Relaxed structures from a DFT study of Ti on Zr's site in HfZrO4 (P-1)

They can include metastable forms and reference structures, such as a clean host or a free molecule. Learned potentials proposed many of the starting structures, and made any amorphous part.

A periodic cell (Hf24O96TiZr23, charge -1, atomic moments summing to 0.9 μB), relaxed in r2SCAN:
144
Lattice="4.2063 -10.4216 -5.2528 -4.2767 -10.3946 5.2606 -6.9153 -0.0147 -10.4522" pbc="T T T"
Zr -3.573 -10.648 -14.157
O -2.537 -9.07 -12.995
O -4.336 -11.308 -12.257
O -4.299 -6.107 -12.26
Ti -0.905 -10.195 -12.042
Hf -3.117 -12.779 -11.555
Hf -3.111 -7.648 -11.559
O -4.862 -13.887 -11.263
O -4.864 -8.685 -11.265
O -6.734 -16.903 -10.556
O -6.719 -11.702 -10.563
O -1.565 -11.692 -10.579
O -6.699 -6.498 -10.564
O -6.677 -1.295 -10.569
O -2.064 -9.132 -10.351
O -3.903 -12.154 -9.656
O -3.889 -6.962 -9.651
O -3.918 -17.38 -9.636
Hf -5.613 -13.235 -9.371
Hf -0.481 -8.063 -9.409
Hf -5.602 -8.037 -9.363
Hf -5.593 -2.826 -9.356
Hf -5.651 -18.458 -9.336
Zr -2.689 -10.637 -8.97
Zr -2.727 -15.852 -8.941
Zr -7.856 -15.849 -8.915
Zr -7.843 -10.644 -8.922
Zr -2.694 -5.45 -8.948
Zr -7.818 -5.441 -8.918
O -4.456 -14.752 -8.657
O -4.444 -9.551 -8.66
O 0.699 -9.554 -8.664
O -4.423 -4.346 -8.658
O -1.119 -11.778 -7.959
O -1.113 -6.579 -7.971
O -6.225 -1.377 -7.953
O -6.267 -16.974 -7.942
O -6.257 -11.777 -7.949
O -6.24 -6.576 -7.945
O -6.761 -14.266 -7.711
O -1.636 -14.266 -7.73
O -6.746 -9.068 -7.706
O -1.611 -9.072 -7.73
O -6.722 -3.863 -7.708
O -3.451 -16.494 -7.017
O -8.565 -11.292 -7.004
O -3.426 -11.295 -7.023
O 1.706 -11.299 -7.037
O -8.544 -6.092 -6.996
O -3.413 -6.097 -7.023
Zr -0.024 -10.198 -6.754
Zr -5.181 -15.398 -6.732
Zr -5.156 -10.202 -6.735
Zr -5.142 -4.993 -6.734
Hf -2.317 -18.035 -6.305
Hf -7.396 -12.804 -6.295
Hf -2.264 -12.804 -6.316
Hf -7.379 -7.61 -6.287
Hf -2.243 -7.607 -6.318
O -4.011 -19.112 -6.013
O -9.116 -13.878 -6.008
O -3.985 -13.877 -6.027
O -9.095 -8.685 -5.994
O -3.966 -8.679 -6.027
O 1.168 -8.675 -6.046
O -3.947 -3.486 -6.025
O -5.841 -16.891 -5.327
O -0.716 -16.905 -5.344
O -5.829 -11.699 -5.326
O -0.692 -11.698 -5.343
O -5.81 -6.492 -5.327
O -0.677 -6.495 -5.35
O -6.307 -14.339 -5.094
O -1.172 -14.345 -5.112
O -6.29 -9.136 -5.087
O -1.154 -9.141 -5.114
O -6.268 -3.932 -5.097
O -1.132 -3.943 -5.115
O -3.036 -17.362 -4.411
O -8.151 -12.157 -4.402
O -3.016 -12.153 -4.413
O 2.122 -12.162 -4.432
O -2.998 -6.953 -4.415
O 2.137 -6.954 -4.437
O -2.968 -1.758 -4.41
Hf -4.741 -13.225 -4.126
Hf 0.406 -13.233 -4.147
Hf -4.722 -8.028 -4.125
Hf 0.418 -8.031 -4.146
Hf -4.707 -2.803 -4.138
Zr -1.838 -15.845 -3.705
Zr -6.984 -10.637 -3.651
Zr -1.819 -10.638 -3.703
Zr -1.807 -5.431 -3.708
O 1.571 -14.751 -3.437
O -3.568 -14.741 -3.423
O -8.719 -9.557 -3.374
O -3.547 -9.537 -3.42
O 1.577 -9.544 -3.443
O -3.538 -4.335 -3.423
O -0.25 -16.973 -2.729
O -5.36 -11.765 -2.71
O -0.238 -11.774 -2.731
O -5.355 -6.564 -2.716
O -0.218 -6.567 -2.732
O -0.756 -19.461 -2.494
O -5.874 -14.254 -2.478
O -0.735 -14.26 -2.491
O -5.85 -9.054 -2.474
O -0.727 -9.055 -2.494
O -0.702 -3.855 -2.496
O -2.558 -16.486 -1.783
O -7.68 -11.288 -1.763
O -2.539 -11.286 -1.783
O -2.526 -6.082 -1.784
Zr -4.296 -15.389 -1.502
Zr 0.856 -15.386 -1.51
Zr -4.273 -10.187 -1.499
Zr 0.865 -10.187 -1.524
Zr -4.262 -4.985 -1.504
Zr 0.891 -4.989 -1.522
Hf -1.385 -17.998 -1.075
Hf -6.524 -12.774 -1.065
Hf -1.372 -12.8 -1.078
Hf -1.354 -7.593 -1.078
Hf -1.335 -2.39 -1.076
O -3.092 -13.874 -0.791
O -3.074 -8.667 -0.791
O -3.057 -3.468 -0.793
O -4.93 -11.684 -0.09
O -0.301 -19.537 0.113
O -0.275 -14.331 0.122
O -5.391 -9.13 0.144
O -0.266 -9.129 0.124
O -0.244 -3.928 0.123
O -2.124 -12.148 0.822
O -2.105 -6.94 0.821
Hf -3.848 -13.222 1.11
Hf -3.828 -8.012 1.107
Zr -6.063 -10.627 1.549
O -2.673 -14.734 1.816
O -2.656 -9.526 1.815
O -4.475 -11.758 2.526
Zr -3.381 -10.175 3.736

A periodic cell (Hf12O48TiZr11, charge +2), relaxed in r2SCAN:
72
Lattice="-6.0065 5.1987 -5.2178 -6.0416 -5.2094 -5.2139 -3.3502 0.0228 10.493" pbc="T T T"
O -8.585 -0.676 -6.88
Ti -10.51 0.153 -6.804
Hf -7.313 -2.457 -6.245
O -8.774 0.508 -6.009
O -10.964 -1.226 -5.391
O -11.175 1.328 -5.189
O -6.288 -3.904 -5.083
O -6.234 1.314 -5.106
O -8.16 3.364 -4.549
O -8.112 -1.757 -4.406
Hf -9.843 -2.791 -4.131
Hf -9.896 2.471 -3.979
Zr -12.03 -0.195 -3.705
Zr -6.971 -0.189 -3.713
O -8.656 0.964 -3.382
O -5.366 -1.362 -2.702
O -10.465 -1.325 -2.742
O -5.304 3.889 -2.715
O -10.993 1.39 -2.457
O -5.807 1.366 -2.493
O -5.896 -3.909 -2.444
O -7.686 4.266 -1.862
O -2.543 -1.001 -1.812
O -12.754 -0.868 -1.783
O -7.665 -0.865 -1.794
Zr -9.379 0.237 -1.494
Zr -4.235 0.216 -1.512
Zr -14.445 0.257 -1.479
Hf -6.484 -2.355 -1.068
Hf -6.468 2.811 -1.084
O -8.169 -3.476 -0.754
O -8.176 1.736 -0.752
O -3.046 1.777 -0.844
O -10.037 -1.251 -0.086
O -4.892 -1.265 -0.074
O -5.365 1.306 0.124
O -10.51 1.314 0.156
O -7.232 -1.704 0.818
O -7.206 3.513 0.801
O -12.359 -1.676 0.91
Hf -8.961 -2.782 1.132
Hf -8.907 2.418 1.109
Zr -6.055 -0.176 1.544
Zr -0.962 -0.248 1.498
Zr -11.179 -0.122 1.532
O -7.728 -4.258 1.84
O -7.762 0.913 1.849
O -2.658 0.868 1.771
O -12.939 0.935 2.01
O -9.714 -1.33 2.565
O -4.478 -1.315 2.562
O -9.519 3.878 2.553
O -10.05 -3.849 2.792
O -10.069 1.392 2.761
O -4.927 1.392 2.764
O -6.792 -0.873 3.455
Zr -3.351 0.261 3.741
Zr -8.478 0.248 3.765
Hf -10.541 2.871 4.148
Hf -5.608 -2.346 4.205
Hf -5.556 2.843 4.174
O -7.286 -3.468 4.537
O -7.272 1.771 4.489
O -9.149 -1.239 5.165
O -4.019 -1.243 5.155
O -9.126 3.969 5.155
O -4.47 1.316 5.387
O -6.348 -1.708 6.08
Hf -8.06 -2.784 6.408
Hf -7.999 2.396 6.383
Zr -5.127 -0.208 6.79
O -6.841 0.894 7.085

A periodic cell (Hf12O48TiZr11, charge +2), relaxed in r2SCAN:
72
Lattice="-6.0065 5.1987 -5.2178 -6.0416 -5.2094 -5.2139 -3.3502 0.0228 10.493" pbc="T T T"
O -8.607 -0.876 -6.997
Ti -10.274 -0.114 -7.038
Hf -7.337 -2.416 -6.286
O -10.075 1.388 -5.761
O -10.955 -1.188 -5.403
O -6.272 -3.902 -5.108
O -6.263 1.299 -5.121
O -11.366 1.433 -4.995
O -8.099 3.403 -4.536
O -8.113 -1.723 -4.427
Hf -9.822 -2.8 -4.134
Hf -9.789 2.497 -3.935
Zr -12.035 -0.273 -3.655
Zr -6.927 -0.206 -3.698
O -8.614 0.941 -3.39
O -5.301 3.827 -2.761
O -5.336 -1.371 -2.707
O -10.446 -1.346 -2.722
O -5.868 -3.938 -2.487
O -5.786 1.35 -2.487
O -10.925 1.385 -2.413
O -7.661 4.267 -1.858
O -2.51 -0.986 -1.816
O -12.758 -0.901 -1.782
O -7.645 -0.879 -1.807
Zr -9.359 0.23 -1.477
Zr -4.217 0.21 -1.49
Zr -14.436 0.28 -1.472
Hf -6.458 -2.351 -1.112
Hf -6.46 2.808 -1.071
O -8.143 -3.48 -0.769
O -8.163 1.731 -0.755
O -3.019 1.729 -0.81
O -10.02 -1.271 -0.082
O -4.876 -1.245 -0.065
O -5.355 1.321 0.132
O -10.48 1.285 0.182
O -7.218 -1.692 0.786
O -7.197 3.484 0.814
O -12.354 -1.7 0.861
Hf -8.909 -2.792 1.113
Hf -8.91 2.397 1.117
Zr -11.122 -0.2 1.543
Zr -6.038 -0.184 1.538
Zr -0.931 -0.182 1.509
O -2.641 0.88 1.786
O -7.674 -4.25 1.851
O -7.766 0.896 1.85
O -12.864 0.907 1.979
O -9.488 3.885 2.548
O -9.618 -1.328 2.55
O -4.449 -1.29 2.573
O -10.029 -3.839 2.777
O -10.088 1.393 2.8
O -4.916 1.378 2.763
O -6.778 -0.904 3.442
Zr -3.335 0.251 3.748
Zr -8.468 0.215 3.756
Hf -5.585 -2.359 4.216
Hf -5.539 2.82 4.174
Hf -10.49 2.933 4.158
O -7.262 1.731 4.476
O -7.249 -3.494 4.554
O -9.129 -1.261 5.171
O -4 -1.26 5.161
O -9.073 3.986 5.152
O -4.444 1.304 5.38
O -6.332 -1.719 6.09
Hf -7.982 2.35 6.342
Hf -8.058 -2.8 6.405
Zr -5.112 -0.212 6.781
O -6.824 0.885 7.085

A periodic cell (Hf12O48TiZr11, charge +2), relaxed in HSE06:
72
Lattice="-6.0065 5.1987 -5.2178 -6.0416 -5.2094 -5.2139 -3.3502 0.0228 10.493" pbc="T T T"
O -8.71 -0.871 -7
O -9.255 1.639 -6.904
Ti -10.383 -0.004 -6.731
Hf -7.418 -2.397 -6.284
O -10.93 -1.249 -5.381
O -6.306 -3.914 -5.089
O -11.156 1.237 -5.135
O -6.272 1.275 -5.113
O -8.169 3.362 -4.547
O -8.125 -1.728 -4.406
Hf -9.834 -2.833 -4.095
Hf -4.783 -2.755 -4.109
Hf -9.888 2.449 -3.975
Zr -12.039 -0.211 -3.667
Zr -6.964 -0.201 -3.681
O -8.665 0.894 -3.427
O -10.49 -1.338 -2.714
O -5.376 -1.338 -2.691
O -5.276 3.923 -2.708
O -5.782 -3.96 -2.491
O -5.811 1.366 -2.493
O -10.957 1.354 -2.412
O -7.687 4.23 -1.89
O -12.812 -0.923 -1.816
O -7.671 -0.917 -1.797
O -2.508 -0.867 -1.812
Zr -9.361 0.202 -1.482
Zr -4.233 0.218 -1.498
Zr -14.475 0.246 -1.447
Hf -6.43 -2.418 -1.07
Hf -6.479 2.797 -1.075
O -8.173 1.697 -0.752
O -3.058 1.714 -0.766
O -8.114 -3.567 -0.719
O -10.022 -1.279 -0.069
O -4.878 -1.291 -0.077
O -5.37 1.274 0.146
O -10.478 1.256 0.204
O -7.202 -1.72 0.796
O -12.399 -1.593 0.837
O -7.207 3.533 0.783
Hf -8.914 -2.821 1.131
Hf -8.902 2.395 1.128
Zr -0.936 -0.234 1.505
Zr -11.099 -0.232 1.592
Zr -6.051 -0.213 1.556
O -2.614 0.869 1.829
O -7.679 -4.237 1.933
O -7.712 0.91 1.887
O -12.667 1.201 2.219
O -9.553 3.876 2.547
O -9.654 -1.323 2.558
O -4.484 -1.329 2.569
O -10.034 -3.836 2.795
O -4.904 1.347 2.785
O -10.006 1.352 2.787
O -6.829 -0.96 3.428
Zr -3.339 0.222 3.75
Zr -8.455 0.237 3.779
Hf -10.625 2.867 4.113
Hf -5.61 -2.386 4.248
Hf -5.563 2.841 4.172
O -7.256 1.714 4.522
O -7.22 -3.625 4.705
O -9.157 -1.266 5.178
O -4.031 -1.269 5.159
O -9.156 3.959 5.159
O -4.443 1.295 5.39
O -6.392 -1.638 6.065
Hf -8.023 2.405 6.367
Zr -5.145 -0.181 6.793
O -6.827 0.954 7.123

A periodic cell (Hf12O48TiZr11), relaxed in HSE06:
72
Lattice="-6.0065 5.1987 -5.2178 -6.0416 -5.2094 -5.2139 -3.3502 0.0228 10.493" pbc="T T T"
O -8.635 -0.849 -6.99
Ti -10.168 0.27 -6.738
Hf -7.382 -2.379 -6.293
Hf -7.346 2.807 -6.311
O -9.11 1.639 -6.036
O -10.891 -1.189 -5.38
O -6.276 -3.929 -5.079
O -11.375 1.288 -5.075
O -6.26 1.267 -5.095
O -8.106 -1.727 -4.408
O -8.109 3.462 -4.439
Hf -9.832 -2.805 -4.117
Hf -9.831 2.378 -4.102
Zr -12.034 -0.202 -3.696
Zr -6.921 -0.224 -3.683
O -8.627 0.885 -3.385
O -5.353 -1.364 -2.713
O -10.48 -1.338 -2.715
O -5.334 3.85 -2.74
O -5.804 1.339 -2.475
O -5.771 -3.908 -2.428
O -10.936 1.349 -2.449
O -12.791 -0.879 -1.783
O -7.653 -0.889 -1.786
O -2.538 -0.907 -1.816
O -7.662 4.31 -1.814
Zr -14.495 0.23 -1.469
Zr -9.347 0.23 -1.478
Zr -4.238 0.223 -1.505
Hf -6.455 -2.415 -1.059
Hf -6.417 2.863 -1.085
O -8.192 -3.483 -0.759
O -8.161 1.737 -0.769
O -3.042 1.725 -0.795
O -10.038 -1.261 -0.081
O -4.903 -1.262 -0.1
O -5.355 1.293 0.14
O -10.49 1.278 0.175
O -7.227 -1.714 0.831
O -7.179 3.5 0.81
O -12.356 -1.706 0.851
Hf -8.949 -2.806 1.125
Hf -8.906 2.401 1.113
Zr -6.033 -0.213 1.542
Zr -0.883 -0.229 1.537
Zr -11.181 -0.201 1.581
O -2.601 0.904 1.831
O -7.753 -4.299 1.858
O -7.743 0.893 1.855
O -12.894 0.879 1.951
O -4.464 -1.338 2.513
O -9.571 3.867 2.534
O -9.642 -1.329 2.551
O -10.069 -3.845 2.791
O -10.057 1.355 2.784
O -4.922 1.356 2.759
O -6.778 -0.883 3.447
Zr -3.348 0.237 3.723
Zr -8.477 0.24 3.76
Hf -5.585 -2.379 4.18
Hf -5.567 2.839 4.164
O -7.286 -3.498 4.511
O -7.287 1.74 4.468
O -4.017 -1.256 5.134
O -9.138 3.948 5.142
O -9.143 -1.253 5.16
O -4.473 1.284 5.379
O -6.331 -1.723 6.077
Hf -8.057 -2.815 6.39
Hf -8.036 2.411 6.368
Zr -5.141 -0.209 6.782
O -6.85 0.896 7.085

A periodic cell (Hf12O48TiZr11, charge -1, net moment 1 μB), relaxed in HSE06:
72
Lattice="-6.0065 5.1987 -5.2178 -6.0416 -5.2094 -5.2139 -3.3502 0.0228 10.493" pbc="T T T"
O -8.544 -0.89 -7.019
Ti -10.23 0.236 -6.768
Hf -7.373 -2.369 -6.31
Hf -7.378 2.798 -6.289
O -9.076 1.709 -5.99
O -10.907 -1.254 -5.306
O -6.263 -3.941 -5.102
O -11.401 1.294 -5.063
O -6.247 1.266 -5.084
O -8.094 -1.736 -4.397
O -8.09 3.475 -4.405
Hf -9.837 -2.797 -4.114
Hf -9.807 2.37 -4.125
Zr -12.026 -0.205 -3.686
Zr -6.912 -0.225 -3.677
O -8.618 0.878 -3.372
O -10.467 -1.336 -2.689
O -5.331 -1.344 -2.714
O -5.329 3.856 -2.723
O -5.855 -3.854 -2.499
O -5.801 1.352 -2.467
O -10.931 1.345 -2.446
O -12.79 -0.874 -1.773
O -7.642 -0.882 -1.777
O -2.522 -0.876 -1.806
O -7.647 4.329 -1.789
Zr -14.505 0.23 -1.474
Zr -9.345 0.235 -1.47
Zr -4.234 0.229 -1.502
Hf -6.44 -2.417 -1.07
Hf -6.417 2.867 -1.067
O -8.197 -3.467 -0.768
O -8.159 1.74 -0.758
O -3.043 1.731 -0.789
O -10.034 -1.258 -0.074
O -4.898 -1.256 -0.101
O -5.359 1.282 0.144
O -10.486 1.286 0.176
O -12.353 -1.712 0.846
O -7.219 -1.713 0.831
O -7.198 3.508 0.822
Hf -8.94 -2.802 1.128
Hf -8.913 2.403 1.126
Zr -6.022 -0.217 1.546
Zr -0.871 -0.204 1.544
Zr -11.184 -0.206 1.611
O -7.752 -4.303 1.85
O -2.616 0.887 1.822
O -12.901 0.88 1.895
O -7.731 0.899 1.855
O -9.575 -1.327 2.542
O -4.461 -1.338 2.515
O -9.568 3.878 2.528
O -10.07 -3.837 2.776
O -10.044 1.365 2.789
O -4.923 1.365 2.76
O -6.764 -0.868 3.457
Zr -3.344 0.237 3.715
Zr -8.476 0.244 3.758
Hf -5.577 -2.379 4.174
Hf -5.562 2.844 4.168
O -7.293 -3.475 4.482
O -7.282 1.744 4.47
O -4.013 -1.252 5.132
O -9.138 -1.248 5.162
O -9.124 3.952 5.155
O -4.47 1.286 5.374
O -6.321 -1.718 6.075
Hf -8.057 -2.814 6.384
Hf -8.039 2.418 6.371
Zr -5.135 -0.204 6.786
O -6.847 0.904 7.082

A periodic cell (Hf12O48TiZr11, charge -2, net moment 2 μB), relaxed in HSE06:
72
Lattice="-6.0065 5.1987 -5.2178 -6.0416 -5.2094 -5.2139 -3.3502 0.0228 10.493" pbc="T T T"
O -8.501 -0.903 -7.029
Ti -10.311 0.213 -6.765
Hf -7.373 -2.369 -6.309
Hf -7.389 2.801 -6.275
O -9.053 1.776 -5.984
O -10.946 -1.327 -5.237
O -6.258 -3.955 -5.129
O -6.245 1.259 -5.082
O -11.454 1.317 -5.027
O -8.089 -1.755 -4.383
O -8.079 3.483 -4.386
Hf -9.788 2.349 -4.156
Hf -9.843 -2.801 -4.113
Zr -12.027 -0.211 -3.689
Zr -6.912 -0.239 -3.674
O -8.613 0.867 -3.368
O -10.46 -1.341 -2.668
O -5.314 -1.344 -2.713
O -5.372 3.799 -2.73
O -5.948 -3.819 -2.559
O -5.805 1.325 -2.461
O -10.922 1.328 -2.439
O -12.788 -0.876 -1.774
O -7.633 -0.89 -1.773
O -2.504 -0.85 -1.805
O -7.652 4.331 -1.777
Zr -14.507 0.229 -1.479
Zr -9.34 0.221 -1.463
Zr -4.233 0.222 -1.498
Hf -6.43 -2.437 -1.072
Hf -6.423 2.861 -1.058
O -8.21 -3.464 -0.778
O -8.16 1.732 -0.758
O -3.054 1.736 -0.794
O -10.04 -1.26 -0.066
O -4.894 -1.263 -0.103
O -5.364 1.257 0.143
O -10.483 1.289 0.167
O -12.36 -1.721 0.848
O -7.227 -1.707 0.83
O -7.232 3.515 0.827
Hf -8.937 -2.8 1.12
Hf -8.92 2.397 1.124
Zr -6.025 -0.23 1.539
Zr -0.861 -0.2 1.548
Zr -11.211 -0.199 1.627
O -7.764 -4.31 1.844
O -12.874 0.917 1.827
O -2.642 0.856 1.811
O -7.732 0.899 1.852
O -4.466 -1.352 2.511
O -9.544 -1.333 2.539
O -9.572 3.883 2.519
O -10.075 -3.832 2.763
O -10.035 1.368 2.789
O -4.932 1.366 2.758
O -6.757 -0.867 3.454
Zr -3.342 0.233 3.709
Zr -8.476 0.235 3.753
Hf -5.576 -2.383 4.171
Hf -5.566 2.842 4.178
O -7.303 -3.459 4.447
O -7.284 1.739 4.462
O -4.014 -1.253 5.125
O -9.141 -1.246 5.162
O -9.109 3.952 5.153
O -4.476 1.285 5.371
O -6.326 -1.705 6.063
Hf -8.056 -2.827 6.373
Hf -8.048 2.41 6.369
Zr -5.144 -0.203 6.777
O -6.853 0.903 7.08

A periodic cell (Hf12O48TiZr11, charge +1, net moment 1 μB), relaxed in HSE06:
72
Lattice="-6.0065 5.1987 -5.2178 -6.0416 -5.2094 -5.2139 -3.3502 0.0228 10.493" pbc="T T T"
O -8.669 -0.79 -6.932
Ti -10.327 0.096 -6.817
Hf -7.378 -2.389 -6.28
O -9.057 1.607 -6.076
O -10.916 -1.22 -5.39
O -6.288 -3.914 -5.087
O -11.32 1.272 -5.109
O -6.262 1.28 -5.103
O -8.098 3.457 -4.452
O -8.104 -1.738 -4.4
Hf -9.833 -2.808 -4.116
Hf -9.838 2.403 -4.062
Zr -12.037 -0.197 -3.696
Zr -6.923 -0.225 -3.687
O -8.635 0.888 -3.428
O -5.356 -1.363 -2.706
O -10.48 -1.333 -2.726
O -5.292 3.893 -2.704
O -10.936 1.361 -2.452
O -5.799 1.358 -2.484
O -5.798 -3.917 -2.435
O -2.544 -0.955 -1.804
O -12.778 -0.867 -1.776
O -7.653 -0.882 -1.79
O -7.657 4.302 -1.823
Zr -9.358 0.214 -1.49
Zr -4.238 0.211 -1.505
Zr -14.469 0.258 -1.472
Hf -6.461 -2.411 -1.055
Hf -6.454 2.83 -1.074
O -8.191 -3.485 -0.752
O -8.18 1.729 -0.772
O -3.049 1.731 -0.809
O -10.039 -1.255 -0.083
O -4.883 -1.285 -0.094
O -5.358 1.276 0.135
O -10.498 1.277 0.175
O -7.222 -1.713 0.829
O -7.182 3.495 0.813
O -12.339 -1.711 0.883
Hf -8.955 -2.797 1.131
Hf -8.909 2.399 1.117
Zr -0.914 -0.212 1.53
Zr -11.188 -0.171 1.584
Zr -6.038 -0.209 1.551
O -2.613 0.896 1.822
O -7.738 -4.283 1.856
O -12.932 0.86 1.946
O -7.742 0.894 1.858
O -4.463 -1.334 2.528
O -9.545 3.885 2.548
O -9.675 -1.319 2.564
O -10.064 -3.843 2.793
O -10.049 1.377 2.781
O -4.917 1.361 2.764
O -6.779 -0.878 3.453
Zr -3.347 0.239 3.732
Zr -8.475 0.238 3.759
Hf -5.585 -2.37 4.192
Hf -5.564 2.84 4.166
Hf -10.596 2.877 4.176
O -7.287 -3.477 4.515
O -7.289 1.749 4.483
O -4.012 -1.252 5.146
O -9.144 -1.246 5.168
O -9.104 3.973 5.169
O -4.472 1.287 5.384
O -6.324 -1.723 6.087
Hf -8.055 -2.804 6.392
Hf -8.009 2.4 6.375
Zr -5.134 -0.208 6.788
O -6.846 0.881 7.093

A periodic cell (Hf12O48TiZr11, charge +2), relaxed in DD-RSH-CAM:
72
Lattice="-6.0065 5.1987 -5.2178 -6.0416 -5.2094 -5.2139 -3.3502 0.0228 10.493" pbc="T T T"
O -8.734 -0.892 -7.029
O -9.241 1.604 -6.889
Ti -10.391 -0.009 -6.739
Hf -7.423 -2.394 -6.287
O -10.945 -1.247 -5.398
O -6.294 -3.909 -5.079
O -11.143 1.234 -5.127
O -6.259 1.277 -5.104
O -8.175 3.371 -4.559
O -8.139 -1.705 -4.429
Hf -9.826 -2.833 -4.092
Hf -4.779 -2.753 -4.108
Hf -9.884 2.451 -3.974
Zr -12.045 -0.213 -3.669
Zr -6.967 -0.202 -3.681
O -8.649 0.913 -3.406
O -10.506 -1.335 -2.724
O -5.388 -1.34 -2.695
O -5.292 3.924 -2.715
O -5.76 -3.966 -2.481
O -5.796 1.361 -2.483
O -10.941 1.356 -2.405
O -7.7 4.211 -1.909
O -12.824 -0.936 -1.833
O -7.684 -0.934 -1.817
O -2.523 -0.887 -1.838
Zr -9.358 0.204 -1.481
Zr -4.226 0.22 -1.495
Zr -14.469 0.249 -1.443
Hf -6.436 -2.416 -1.069
Hf -6.486 2.794 -1.076
O -8.101 -3.583 -0.696
O -8.161 1.677 -0.73
O -3.04 1.691 -0.742
O -10.036 -1.277 -0.077
O -4.894 -1.291 -0.081
O -10.47 1.258 0.213
O -5.356 1.278 0.157
O -7.219 -1.699 0.777
O -12.405 -1.588 0.816
O -7.219 3.547 0.765
Hf -8.912 -2.821 1.135
Hf -8.901 2.395 1.13
Zr -0.937 -0.234 1.504
Zr -11.11 -0.232 1.59
Zr -6.058 -0.211 1.556
O -7.697 0.931 1.91
O -2.593 0.89 1.854
O -7.664 -4.218 1.954
O -12.657 1.213 2.228
O -9.569 3.878 2.541
O -9.672 -1.321 2.55
O -4.498 -1.325 2.558
O -10.019 -3.839 2.804
O -4.886 1.347 2.793
O -9.993 1.351 2.794
O -6.841 -0.971 3.409
Zr -8.452 0.239 3.782
Zr -3.332 0.222 3.752
Hf -10.628 2.868 4.109
Hf -5.614 -2.383 4.244
Hf -5.566 2.84 4.17
O -7.244 1.699 4.541
O -7.214 -3.631 4.719
O -4.042 -1.272 5.15
O -9.166 -1.27 5.173
O -9.167 3.962 5.152
O -4.429 1.294 5.397
O -6.404 -1.622 6.042
Hf -8.018 2.404 6.37
Zr -5.15 -0.181 6.79
O -6.813 0.97 7.144

A periodic cell (Hf12O48TiZr11), relaxed in DD-RSH-CAM:
72
Lattice="-6.0065 5.1987 -5.2178 -6.0416 -5.2094 -5.2139 -3.3502 0.0228 10.493" pbc="T T T"
O -8.652 -0.866 -7.011
Ti -10.161 0.272 -6.742
Hf -7.388 -2.377 -6.294
Hf -7.352 2.805 -6.313
O -9.1 1.614 -6.014
O -10.902 -1.185 -5.393
O -6.263 -3.926 -5.068
O -11.365 1.292 -5.065
O -6.247 1.269 -5.085
O -8.123 3.48 -4.461
O -8.119 -1.705 -4.43
Hf -9.824 -2.805 -4.115
Hf -9.826 2.377 -4.102
Zr -12.041 -0.202 -3.697
Zr -6.927 -0.225 -3.683
O -8.611 0.907 -3.361
O -5.352 3.849 -2.752
O -5.369 -1.363 -2.722
O -10.497 -1.336 -2.726
O -5.787 1.335 -2.466
O -5.752 -3.914 -2.415
O -10.92 1.346 -2.44
O -12.808 -0.902 -1.808
O -7.67 -0.912 -1.81
O -2.554 -0.93 -1.84
O -7.677 4.287 -1.838
Zr -14.488 0.23 -1.468
Zr -9.341 0.23 -1.477
Zr -4.229 0.223 -1.503
Hf -6.46 -2.414 -1.059
Hf -6.422 2.864 -1.086
O -3.027 1.703 -0.77
O -8.178 -3.507 -0.734
O -8.147 1.715 -0.746
O -10.051 -1.263 -0.091
O -4.916 -1.263 -0.109
O -5.342 1.298 0.15
O -10.478 1.281 0.185
O -12.37 -1.682 0.827
O -7.241 -1.691 0.807
O -7.193 3.524 0.784
Hf -8.943 -2.807 1.126
Hf -8.901 2.401 1.114
Zr -6.04 -0.213 1.542
Zr -0.891 -0.23 1.534
Zr -11.188 -0.201 1.581
O -7.736 -4.275 1.883
O -7.726 0.917 1.879
O -2.584 0.926 1.856
O -12.878 0.903 1.976
O -9.66 -1.327 2.542
O -4.481 -1.336 2.504
O -9.587 3.87 2.525
O -10.052 -3.847 2.8
O -10.04 1.351 2.793
O -4.904 1.353 2.769
O -6.795 -0.906 3.423
Zr -3.34 0.236 3.724
Zr -8.471 0.241 3.761
Hf -5.591 -2.38 4.179
Hf -5.572 2.84 4.162
O -7.272 -3.521 4.536
O -7.272 1.716 4.492
O -9.156 -1.255 5.15
O -4.03 -1.259 5.123
O -9.151 3.945 5.131
O -4.46 1.286 5.389
O -6.345 -1.7 6.051
Hf -8.052 -2.815 6.392
Hf -8.03 2.409 6.368
Zr -5.147 -0.21 6.782
O -6.832 0.919 7.11
